Relaxed structures from a DFT study of the reaction Cl* + H* → HCl(g) (recombinative desorption) at facing atoms of two dimer rows (Si-Cl and Si-H) on otherwise H-covered Si(001)-2×1

They can include metastable forms and reference structures, such as a clean host or a free molecule. Learned potentials proposed many of the starting structures, and made any amorphous part.

A slab (ClH47Si112), relaxed in r2SCAN+rVV10 with the first 64 atoms held:
160
Lattice="15.3748 0 0 0 15.3748 0 0 0 22.5" pbc="T T F"
H 1.922 0.789 6
H 5.766 0.789 6
H 9.609 0.789 6
H 13.453 0.789 6
H 1.922 3.055 6
H 5.766 3.055 6
H 9.609 3.055 6
H 13.453 3.055 6
H 1.922 4.633 6
H 5.766 4.633 6
H 9.609 4.633 6
H 13.453 4.633 6
H 1.922 6.899 6
H 5.766 6.899 6
H 9.609 6.899 6
H 13.453 6.899 6
H 1.922 8.476 6
H 5.766 8.476 6
H 9.609 8.476 6
H 13.453 8.476 6
H 1.922 10.742 6
H 5.766 10.742 6
H 9.609 10.742 6
H 13.453 10.742 6
H 1.922 12.32 6
H 5.766 12.32 6
H 9.609 12.32 6
H 13.453 12.32 6
H 1.922 14.586 6
H 5.766 14.586 6
H 9.609 14.586 6
H 13.453 14.586 6
Si 1.922 1.922 6.968
Si 5.766 1.922 6.968
Si 9.609 1.922 6.968
Si 13.453 1.922 6.968
Si 1.922 5.766 6.968
Si 5.766 5.766 6.968
Si 9.609 5.766 6.968
Si 13.453 5.766 6.968
Si 1.922 9.609 6.968
Si 5.766 9.609 6.968
Si 9.609 9.609 6.968
Si 13.453 9.609 6.968
Si 1.922 13.453 6.968
Si 5.766 13.453 6.968
Si 9.609 13.453 6.968
Si 13.453 13.453 6.968
Si 0 1.922 8.327
Si 3.844 1.922 8.327
Si 7.687 1.922 8.327
Si 11.531 1.922 8.327
Si 0 5.766 8.327
Si 3.844 5.766 8.327
Si 7.687 5.766 8.327
Si 11.531 5.766 8.327
Si 0 9.609 8.327
Si 3.844 9.609 8.327
Si 7.687 9.609 8.327
Si 11.531 9.609 8.327
Si 0 13.453 8.327
Si 3.844 13.453 8.327
Si 7.687 13.453 8.327
Si 11.531 13.453 8.327
Si 3.877 0 9.684
Si 7.655 0 9.684
Si 11.564 0 9.685
Si 15.342 0 9.684
Si 3.875 3.843 9.683
Si 7.654 3.844 9.684
Si 11.564 3.844 9.684
Si 15.342 3.844 9.684
Si 3.876 7.687 9.683
Si 7.654 7.687 9.684
Si 11.566 7.687 9.683
Si 15.343 7.687 9.684
Si 3.875 11.532 9.683
Si 7.654 11.531 9.684
Si 11.564 11.531 9.684
Si 15.342 11.531 9.684
Si 1.922 0 10.958
Si 9.609 0 10.959
Si 1.922 3.844 10.959
Si 9.609 3.844 10.958
Si 1.922 7.687 10.959
Si 9.611 7.687 10.955
Si 1.922 11.531 10.959
Si 9.609 11.531 10.958
Si 5.766 0 11.127
Si 13.453 0 11.126
Si 5.764 3.842 11.124
Si 13.453 3.843 11.126
Si 5.765 7.687 11.124
Si 13.454 7.687 11.126
Si 5.764 11.533 11.124
Si 13.454 11.532 11.126
Si 1.922 1.922 12.274
Si 9.609 1.922 12.275
Si 1.923 5.765 12.275
Si 9.614 5.768 12.273
Si 1.923 9.609 12.275
Si 9.614 9.606 12.273
Si 1.922 13.453 12.274
Si 9.609 13.453 12.275
Si 5.765 1.922 12.528
Si 13.453 1.922 12.528
Si 5.759 5.764 12.523
Si 13.456 5.765 12.527
Si 5.759 9.611 12.523
Si 13.457 9.61 12.527
Si 5.765 13.453 12.528
Si 13.453 13.453 12.528
Si 0.11 1.922 13.768
Si 3.734 1.922 13.768
Si 7.796 1.924 13.769
Si 11.422 1.922 13.768
Si 0.112 5.766 13.768
Si 3.734 5.766 13.771
Si 7.791 5.755 13.757
Si 11.427 5.764 13.769
Si 0.111 9.609 13.768
Si 3.734 9.609 13.77
Si 7.791 9.619 13.757
Si 11.427 9.611 13.769
Si 0.11 13.453 13.768
Si 3.734 13.453 13.768
Si 7.797 13.451 13.769
Si 11.422 13.453 13.768
Si 8.409 7.687 14.95
Si 0.718 0 14.987
Si 3.126 0 14.987
Si 8.404 0 14.988
Si 10.813 0 14.988
Si 0.718 3.843 14.988
Si 3.127 3.843 14.989
Si 8.406 3.845 14.991
Si 10.814 3.844 14.989
Si 0.72 7.687 14.988
Si 3.129 7.687 14.992
Si 10.82 7.687 14.985
Si 0.719 11.531 14.988
Si 3.127 11.531 14.989
Si 8.406 11.53 14.991
Si 10.814 11.531 14.989
H 0.182 0 16.381
H 3.662 0.001 16.381
H 7.87 -0.001 16.382
H 11.348 0 16.381
H 0.181 3.844 16.381
H 3.663 3.843 16.382
H 11.351 3.846 16.382
H 7.866 3.851 16.382
H 0.182 7.687 16.38
H 3.664 7.688 16.385
H 11.315 7.687 16.392
H 0.182 11.53 16.381
H 3.663 11.532 16.382
H 7.865 11.524 16.382
H 11.35 11.53 16.383
Cl 7.638 7.686 16.887

A slab (H46Si112), relaxed in r2SCAN+rVV10 with the first 64 atoms held:
158
Lattice="15.3748 0 0 0 15.3748 0 0 0 22.5" pbc="T T F"
H 1.922 0.789 6
H 5.766 0.789 6
H 9.609 0.789 6
H 13.453 0.789 6
H 1.922 3.055 6
H 5.766 3.055 6
H 9.609 3.055 6
H 13.453 3.055 6
H 1.922 4.633 6
H 5.766 4.633 6
H 9.609 4.633 6
H 13.453 4.633 6
H 1.922 6.899 6
H 5.766 6.899 6
H 9.609 6.899 6
H 13.453 6.899 6
H 1.922 8.476 6
H 5.766 8.476 6
H 9.609 8.476 6
H 13.453 8.476 6
H 1.922 10.742 6
H 5.766 10.742 6
H 9.609 10.742 6
H 13.453 10.742 6
H 1.922 12.32 6
H 5.766 12.32 6
H 9.609 12.32 6
H 13.453 12.32 6
H 1.922 14.586 6
H 5.766 14.586 6
H 9.609 14.586 6
H 13.453 14.586 6
Si 1.922 1.922 6.968
Si 5.766 1.922 6.968
Si 9.609 1.922 6.968
Si 13.453 1.922 6.968
Si 1.922 5.766 6.968
Si 5.766 5.766 6.968
Si 9.609 5.766 6.968
Si 13.453 5.766 6.968
Si 1.922 9.609 6.968
Si 5.766 9.609 6.968
Si 9.609 9.609 6.968
Si 13.453 9.609 6.968
Si 1.922 13.453 6.968
Si 5.766 13.453 6.968
Si 9.609 13.453 6.968
Si 13.453 13.453 6.968
Si 0 1.922 8.327
Si 3.844 1.922 8.327
Si 7.687 1.922 8.327
Si 11.531 1.922 8.327
Si 0 5.766 8.327
Si 3.844 5.766 8.327
Si 7.687 5.766 8.327
Si 11.531 5.766 8.327
Si 0 9.609 8.327
Si 3.844 9.609 8.327
Si 7.687 9.609 8.327
Si 11.531 9.609 8.327
Si 0 13.453 8.327
Si 3.844 13.453 8.327
Si 7.687 13.453 8.327
Si 11.531 13.453 8.327
Si 3.876 0 9.684
Si 7.652 0 9.684
Si 11.572 0 9.685
Si 15.349 0 9.682
Si 3.864 3.841 9.68
Si 7.641 3.847 9.687
Si 11.57 3.849 9.692
Si 15.347 3.842 9.68
Si 3.869 7.687 9.681
Si 7.646 7.687 9.683
Si 11.584 7.687 9.682
Si 15.357 7.687 9.683
Si 3.864 11.534 9.68
Si 7.642 11.528 9.687
Si 11.569 11.525 9.692
Si 15.347 11.533 9.68
Si 9.617 7.687 10.936
Si 1.925 0 10.962
Si 9.612 0 10.951
Si 9.599 3.837 10.959
Si 1.919 3.85 10.965
Si 1.926 7.687 10.972
Si 1.918 11.524 10.965
Si 9.599 11.538 10.959
Si 5.766 0 11.127
Si 13.463 0 11.125
Si 5.748 3.841 11.124
Si 13.466 3.844 11.125
Si 5.759 7.687 11.122
Si 13.472 7.687 11.127
Si 5.748 11.534 11.123
Si 13.466 11.53 11.125
Si 1.927 1.924 12.271
Si 9.614 1.916 12.278
Si 1.948 5.766 12.285
Si 9.645 5.785 12.274
Si 1.948 9.608 12.285
Si 9.645 9.589 12.275
Si 1.927 13.451 12.271
Si 9.614 13.458 12.278
Si 5.753 1.922 12.528
Si 13.475 1.922 12.526
Si 5.684 5.766 12.518
Si 13.515 5.764 12.527
Si 5.685 9.609 12.517
Si 13.515 9.611 12.527
Si 5.752 13.453 12.528
Si 13.475 13.453 12.526
Si 7.731 5.702 13.721
Si 7.73 9.675 13.722
Si 0.125 1.929 13.775
Si 3.73 1.934 13.775
Si 7.793 1.916 13.761
Si 11.439 1.916 13.757
Si 11.48 5.747 13.754
Si 0.154 5.795 13.791
Si 3.702 5.867 13.83
Si 3.702 9.508 13.83
Si 0.154 9.579 13.791
Si 11.48 9.628 13.755
Si 0.125 13.445 13.776
Si 3.73 13.44 13.775
Si 7.793 13.459 13.761
Si 11.439 13.46 13.757
Si 8.55 7.688 14.55
Si 0.725 0 14.986
Si 3.133 0 14.984
Si 8.413 0 14.991
Si 10.822 0 14.986
Si 8.438 3.832 14.98
Si 10.842 3.84 14.979
Si 0.74 3.854 14.987
Si 3.15 3.876 14.978
Si 0.854 7.687 15.025
Si 10.905 7.687 14.95
Si 0.74 11.52 14.987
Si 3.151 11.498 14.978
Si 8.438 11.544 14.98
Si 10.841 11.535 14.98
Si 3.28 7.687 15.309
H 0.157 7.687 16.348
H 0.19 0 16.38
H 3.667 0 16.379
H 7.879 0 16.385
H 11.359 0.001 16.379
H 0.199 3.839 16.379
H 3.67 3.836 16.378
H 7.886 3.886 16.364
H 11.362 3.85 16.378
H 11.214 7.687 16.408
H 0.199 11.535 16.379
H 3.671 11.538 16.378
H 7.885 11.489 16.364
H 11.361 11.526 16.379

A slab (H46Si112), relaxed in r2SCAN+rVV10 with the first 64 atoms held:
158
Lattice="15.3748 0 0 0 15.3748 0 0 0 22.5" pbc="T T F"
H 1.922 0.789 6
H 5.766 0.789 6
H 9.609 0.789 6
H 13.453 0.789 6
H 1.922 3.055 6
H 5.766 3.055 6
H 9.609 3.055 6
H 13.453 3.055 6
H 1.922 4.633 6
H 5.766 4.633 6
H 9.609 4.633 6
H 13.453 4.633 6
H 1.922 6.899 6
H 5.766 6.899 6
H 9.609 6.899 6
H 13.453 6.899 6
H 1.922 8.476 6
H 5.766 8.476 6
H 9.609 8.476 6
H 13.453 8.476 6
H 1.922 10.742 6
H 5.766 10.742 6
H 9.609 10.742 6
H 13.453 10.742 6
H 1.922 12.32 6
H 5.766 12.32 6
H 9.609 12.32 6
H 13.453 12.32 6
H 1.922 14.586 6
H 5.766 14.586 6
H 9.609 14.586 6
H 13.453 14.586 6
Si 1.922 1.922 6.968
Si 5.766 1.922 6.968
Si 9.609 1.922 6.968
Si 13.453 1.922 6.968
Si 1.922 5.766 6.968
Si 5.766 5.766 6.968
Si 9.609 5.766 6.968
Si 13.453 5.766 6.968
Si 1.922 9.609 6.968
Si 5.766 9.609 6.968
Si 9.609 9.609 6.968
Si 13.453 9.609 6.968
Si 1.922 13.453 6.968
Si 5.766 13.453 6.968
Si 9.609 13.453 6.968
Si 13.453 13.453 6.968
Si 0 1.922 8.327
Si 3.844 1.922 8.327
Si 7.687 1.922 8.327
Si 11.531 1.922 8.327
Si 0 5.766 8.327
Si 3.844 5.766 8.327
Si 7.687 5.766 8.327
Si 11.531 5.766 8.327
Si 0 9.609 8.327
Si 3.844 9.609 8.327
Si 7.687 9.609 8.327
Si 11.531 9.609 8.327
Si 0 13.453 8.327
Si 3.844 13.453 8.327
Si 7.687 13.453 8.327
Si 11.531 13.453 8.327
Si 3.878 0 9.684
Si 7.655 0 9.683
Si 11.56 0 9.683
Si 15.336 0 9.685
Si 3.884 3.846 9.686
Si 7.663 3.842 9.682
Si 11.56 3.843 9.68
Si 15.337 3.848 9.688
Si 3.882 7.687 9.683
Si 7.66 7.687 9.682
Si 11.553 7.687 9.685
Si 15.33 7.687 9.684
Si 3.885 11.529 9.686
Si 7.664 11.533 9.681
Si 11.56 11.532 9.68
Si 15.337 11.527 9.688
Si 1.92 7.687 10.947
Si 1.919 0 10.951
Si 9.607 0 10.96
Si 1.928 3.836 10.958
Si 9.611 3.847 10.963
Si 9.605 7.688 10.97
Si 1.928 11.539 10.958
Si 9.611 11.528 10.963
Si 5.765 0 11.125
Si 13.446 0 11.126
Si 5.777 3.84 11.124
Si 13.444 3.842 11.122
Si 5.77 7.688 11.121
Si 13.441 7.687 11.128
Si 5.777 11.535 11.124
Si 13.444 11.533 11.122
Si 1.917 1.916 12.276
Si 9.606 1.922 12.271
Si 1.894 5.777 12.275
Si 9.594 5.766 12.283
Si 1.895 9.597 12.275
Si 9.595 9.609 12.284
Si 1.917 13.458 12.275
Si 9.606 13.453 12.271
Si 5.774 1.92 12.528
Si 13.437 1.922 12.526
Si 5.821 5.766 12.518
Si 13.41 5.761 12.524
Si 5.822 9.609 12.518
Si 13.41 9.614 12.524
Si 5.774 13.454 12.528
Si 13.437 13.453 12.526
Si 3.781 5.714 13.731
Si 3.781 9.661 13.732
Si 0.097 1.916 13.76
Si 3.737 1.915 13.761
Si 7.8 1.928 13.772
Si 11.411 1.927 13.773
Si 0.065 5.748 13.759
Si 7.817 5.831 13.809
Si 11.394 5.783 13.785
Si 7.817 9.544 13.809
Si 0.066 9.626 13.758
Si 11.395 9.592 13.785
Si 7.8 13.447 13.772
Si 11.411 13.448 13.773
Si 0.097 13.458 13.76
Si 3.737 13.46 13.76
Si 3.006 7.687 14.655
Si 0.711 0 14.986
Si 3.119 0 14.99
Si 8.401 0 14.986
Si 10.809 0 14.987
Si 0.699 3.838 14.983
Si 3.104 3.83 14.981
Si 10.798 3.849 14.988
Si 8.388 3.863 14.98
Si 0.638 7.687 14.959
Si 10.731 7.688 15.012
Si 0.699 11.536 14.983
Si 3.104 11.545 14.981
Si 8.388 11.512 14.981
Si 10.798 11.526 14.989
Si 8.313 7.687 15.193
H 0.174 -0.001 16.379
H 3.655 0 16.383
H 7.866 0 16.38
H 11.344 0.001 16.381
H 0.175 3.843 16.38
H 7.862 3.835 16.378
H 11.336 3.839 16.381
H 3.653 3.867 16.368
H 0.254 7.688 16.399
H 11.382 7.687 16.357
H 0.174 11.53 16.38
H 3.654 11.509 16.368
H 7.862 11.54 16.379
H 11.336 11.538 16.381

A slab (H46Si112), relaxed in r2SCAN+rVV10 with the first 64 atoms held:
158
Lattice="15.3748 0 0 0 15.3748 0 0 0 22.5" pbc="T T F"
H 1.922 0.789 6
H 5.766 0.789 6
H 9.609 0.789 6
H 13.453 0.789 6
H 1.922 3.055 6
H 5.766 3.055 6
H 9.609 3.055 6
H 13.453 3.055 6
H 1.922 4.633 6
H 5.766 4.633 6
H 9.609 4.633 6
H 13.453 4.633 6
H 1.922 6.899 6
H 5.766 6.899 6
H 9.609 6.899 6
H 13.453 6.899 6
H 1.922 8.476 6
H 5.766 8.476 6
H 9.609 8.476 6
H 13.453 8.476 6
H 1.922 10.742 6
H 5.766 10.742 6
H 9.609 10.742 6
H 13.453 10.742 6
H 1.922 12.32 6
H 5.766 12.32 6
H 9.609 12.32 6
H 13.453 12.32 6
H 1.922 14.586 6
H 5.766 14.586 6
H 9.609 14.586 6
H 13.453 14.586 6
Si 1.922 1.922 6.968
Si 5.766 1.922 6.968
Si 9.609 1.922 6.968
Si 13.453 1.922 6.968
Si 1.922 5.766 6.968
Si 5.766 5.766 6.968
Si 9.609 5.766 6.968
Si 13.453 5.766 6.968
Si 1.922 9.609 6.968
Si 5.766 9.609 6.968
Si 9.609 9.609 6.968
Si 13.453 9.609 6.968
Si 1.922 13.453 6.968
Si 5.766 13.453 6.968
Si 9.609 13.453 6.968
Si 13.453 13.453 6.968
Si 0 1.922 8.327
Si 3.844 1.922 8.327
Si 7.687 1.922 8.327
Si 11.531 1.922 8.327
Si 0 5.766 8.327
Si 3.844 5.766 8.327
Si 7.687 5.766 8.327
Si 11.531 5.766 8.327
Si 0 9.609 8.327
Si 3.844 9.609 8.327
Si 7.687 9.609 8.327
Si 11.531 9.609 8.327
Si 0 13.453 8.327
Si 3.844 13.453 8.327
Si 7.687 13.453 8.327
Si 11.531 13.453 8.327
Si 3.876 0 9.684
Si 7.653 0 9.684
Si 11.57 0 9.684
Si 15.346 0 9.682
Si 3.868 3.842 9.682
Si 7.647 3.846 9.687
Si 11.568 3.847 9.687
Si 15.345 3.842 9.679
Si 3.872 7.687 9.683
Si 7.65 7.687 9.683
Si 11.575 7.687 9.684
Si 15.353 7.687 9.686
Si 3.868 11.533 9.682
Si 7.648 11.529 9.687
Si 11.568 11.527 9.687
Si 15.345 11.533 9.679
Si 9.612 7.688 10.948
Si 1.923 0 10.96
Si 9.612 0 10.952
Si 1.919 3.848 10.962
Si 9.604 3.839 10.958
Si 1.927 7.687 10.971
Si 1.919 11.526 10.962
Si 9.604 11.537 10.959
Si 5.766 0 11.126
Si 13.459 0 11.125
Si 5.754 3.841 11.124
Si 13.461 3.842 11.12
Si 5.762 7.687 11.122
Si 13.465 7.687 11.128
Si 5.755 11.534 11.123
Si 13.461 11.532 11.12
Si 1.925 1.923 12.27
Si 9.613 1.918 12.274
Si 1.938 5.766 12.284
Si 9.632 5.779 12.278
Si 1.938 9.608 12.284
Si 9.632 9.597 12.278
Si 1.925 13.452 12.27
Si 9.613 13.458 12.275
Si 5.757 1.921 12.527
Si 13.468 1.923 12.525
Si 5.712 5.766 12.519
Si 13.494 5.759 12.524
Si 5.713 9.609 12.518
Si 13.494 9.616 12.524
Si 5.757 13.453 12.527
Si 13.468 13.452 12.525
Si 7.749 5.716 13.737
Si 7.75 9.659 13.736
Si 0.12 1.927 13.771
Si 3.731 1.929 13.771
Si 7.795 1.916 13.761
Si 11.433 1.918 13.759
Si 11.464 5.75 13.757
Si 0.134 5.782 13.783
Si 3.717 5.828 13.807
Si 3.718 9.547 13.807
Si 0.135 9.593 13.782
Si 11.464 9.625 13.758
Si 0.12 13.447 13.771
Si 3.731 13.445 13.771
Si 7.795 13.458 13.761
Si 11.433 13.458 13.759
Si 8.52 7.688 14.665
Si 0.722 0 14.984
Si 3.131 0 14.983
Si 8.411 0 14.988
Si 10.82 0 14.984
Si 0.734 3.849 14.987
Si 8.425 3.831 14.984
Si 10.831 3.839 14.982
Si 3.144 3.862 14.982
Si 0.797 7.687 15.005
Si 10.888 7.687 14.957
Si 0.734 11.525 14.987
Si 3.144 11.512 14.982
Si 8.425 11.544 14.984
Si 10.831 11.536 14.982
Si 3.213 7.687 15.179
H 0.187 -0.001 16.378
H 3.666 0 16.377
H 7.875 0 16.381
H 11.356 0.001 16.377
H 0.196 3.838 16.38
H 3.669 3.837 16.38
H 11.357 3.846 16.378
H 7.878 3.865 16.372
H 0.159 7.687 16.356
H 11.271 7.687 16.398
H 0.195 11.535 16.379
H 3.669 11.538 16.379
H 7.879 11.509 16.372
H 11.356 11.53 16.379

A slab (H46Si112), relaxed in r2SCAN+rVV10 with the first 64 atoms held:
158
Lattice="15.3748 0 0 0 15.3748 0 0 0 22.5" pbc="T T F"
H 1.922 0.789 6
H 5.766 0.789 6
H 9.609 0.789 6
H 13.453 0.789 6
H 1.922 3.055 6
H 5.766 3.055 6
H 9.609 3.055 6
H 13.453 3.055 6
H 1.922 4.633 6
H 5.766 4.633 6
H 9.609 4.633 6
H 13.453 4.633 6
H 1.922 6.899 6
H 5.766 6.899 6
H 9.609 6.899 6
H 13.453 6.899 6
H 1.922 8.476 6
H 5.766 8.476 6
H 9.609 8.476 6
H 13.453 8.476 6
H 1.922 10.742 6
H 5.766 10.742 6
H 9.609 10.742 6
H 13.453 10.742 6
H 1.922 12.32 6
H 5.766 12.32 6
H 9.609 12.32 6
H 13.453 12.32 6
H 1.922 14.586 6
H 5.766 14.586 6
H 9.609 14.586 6
H 13.453 14.586 6
Si 1.922 1.922 6.968
Si 5.766 1.922 6.968
Si 9.609 1.922 6.968
Si 13.453 1.922 6.968
Si 1.922 5.766 6.968
Si 5.766 5.766 6.968
Si 9.609 5.766 6.968
Si 13.453 5.766 6.968
Si 1.922 9.609 6.968
Si 5.766 9.609 6.968
Si 9.609 9.609 6.968
Si 13.453 9.609 6.968
Si 1.922 13.453 6.968
Si 5.766 13.453 6.968
Si 9.609 13.453 6.968
Si 13.453 13.453 6.968
Si 0 1.922 8.327
Si 3.844 1.922 8.327
Si 7.687 1.922 8.327
Si 11.531 1.922 8.327
Si 0 5.766 8.327
Si 3.844 5.766 8.327
Si 7.687 5.766 8.327
Si 11.531 5.766 8.327
Si 0 9.609 8.327
Si 3.844 9.609 8.327
Si 7.687 9.609 8.327
Si 11.531 9.609 8.327
Si 0 13.453 8.327
Si 3.844 13.453 8.327
Si 7.687 13.453 8.327
Si 11.531 13.453 8.327
Si 3.876 0 9.684
Si 7.655 0 9.684
Si 11.565 0 9.684
Si 15.341 0 9.684
Si 3.875 3.844 9.684
Si 7.656 3.844 9.684
Si 11.564 3.843 9.683
Si 15.341 3.843 9.683
Si 3.876 7.687 9.684
Si 7.655 7.687 9.684
Si 11.562 7.687 9.686
Si 15.343 7.687 9.687
Si 3.875 11.531 9.684
Si 7.656 11.531 9.684
Si 11.564 11.531 9.683
Si 15.341 11.531 9.683
Si 1.921 0 10.957
Si 9.61 0 10.957
Si 1.92 3.842 10.958
Si 9.61 3.842 10.959
Si 1.924 7.687 10.963
Si 9.607 7.687 10.963
Si 1.92 11.532 10.958
Si 9.61 11.532 10.959
Si 5.766 0 11.125
Si 13.453 0 11.126
Si 5.766 3.841 11.124
Si 13.453 3.842 11.123
Si 5.766 7.687 11.124
Si 13.453 7.687 11.128
Si 5.766 11.534 11.124
Si 13.453 11.533 11.123
Si 1.921 1.921 12.273
Si 9.61 1.921 12.273
Si 1.92 5.766 12.279
Si 9.611 5.766 12.278
Si 1.92 9.609 12.278
Si 9.611 9.609 12.279
Si 1.921 13.454 12.273
Si 9.61 13.454 12.273
Si 5.766 1.921 12.527
Si 13.453 1.922 12.527
Si 5.766 5.765 12.522
Si 13.453 5.761 12.525
Si 5.766 9.61 12.522
Si 13.453 9.614 12.525
Si 5.766 13.454 12.527
Si 13.453 13.453 12.527
Si 0.109 1.921 13.767
Si 3.734 1.92 13.765
Si 7.797 1.92 13.766
Si 11.422 1.921 13.767
Si 0.105 5.761 13.769
Si 3.742 5.758 13.768
Si 7.789 5.758 13.768
Si 11.426 5.761 13.769
Si 0.105 9.614 13.769
Si 3.742 9.617 13.768
Si 7.789 9.617 13.768
Si 11.426 9.614 13.769
Si 0.109 13.454 13.767
Si 3.734 13.455 13.765
Si 7.797 13.455 13.766
Si 11.422 13.454 13.767
Si 3.105 7.687 14.933
Si 8.426 7.687 14.934
Si 0.717 0 14.987
Si 3.125 0 14.987
Si 8.406 0 14.987
Si 10.814 0 14.987
Si 0.718 3.841 14.988
Si 3.126 3.839 14.988
Si 8.405 3.839 14.988
Si 10.813 3.841 14.988
Si 0.709 7.687 14.982
Si 10.823 7.687 14.983
Si 0.718 11.534 14.988
Si 3.126 11.536 14.988
Si 8.405 11.536 14.988
Si 10.813 11.534 14.988
H 0.182 0 16.38
H 3.662 0.001 16.38
H 7.869 -0.001 16.38
H 11.349 0 16.381
H 0.183 3.839 16.382
H 3.663 3.838 16.382
H 7.869 3.838 16.382
H 11.348 3.84 16.382
H 0.181 7.687 16.378
H 11.353 7.688 16.378
H 0.183 11.535 16.382
H 3.663 11.538 16.381
H 7.869 11.537 16.381
H 11.347 11.536 16.382
